Relaxed structures from a DFT study of a free-standing (100) film of 6 cation layers cut from polar orthorhombic (Pca21) ZrO2; polar axis c, with 2 × (O replaced by 2 F) on each face per 26 Å² cell

They can include metastable forms, forms that only their symmetry keeps from distorting, and reference structures, such as a clean host or a free molecule. Many lattices were held, and may come from another functional. Learned potentials proposed many of the starting structures, and made any amorphous part.

A film (8 F, 20 O and 12 Zr atoms), relaxed in r2SCAN+rVV10:
40
Lattice="5.0622 0 0 0 5.0847 0 0 0 31" pbc="T T F"
F 0.427 3.488 6.982
F 2.655 2.429 7.772
F 2.974 4.969 7.788
F 0.437 0.669 8.34
Zr 1.343 3.799 8.614
Zr 3.673 1.267 9.153
O 4.741 3.11 9.585
O 2.275 5.078 10.183
O 2.367 2.527 10.31
O 4.67 0.58 10.858
Zr 3.706 3.803 11.375
Zr 1.358 1.253 11.717
O 0.357 3.11 12.237
O 2.736 5.071 12.788
O 2.722 2.528 12.949
O 0.363 0.563 13.485
Zr 1.351 3.796 14.017
Zr 3.707 1.252 14.348
O 4.7 3.104 14.877
O 2.333 5.072 15.415
O 2.333 2.529 15.586
O 4.7 0.561 16.124
Zr 3.708 3.795 16.653
Zr 1.352 1.253 16.984
O 0.363 3.106 17.516
O 2.722 5.07 18.052
O 2.737 2.528 18.212
O 0.358 0.568 18.764
Zr 1.359 3.795 19.284
Zr 3.707 1.26 19.626
O 4.671 3.122 20.142
O 2.369 5.069 20.691
O 2.277 2.536 20.818
O 4.742 0.568 21.415
Zr 3.675 3.809 21.848
Zr 1.345 1.256 22.387
F 0.44 3.211 22.659
F 2.976 2.426 23.213
F 2.657 4.971 23.229
F 0.429 0.945 24.018
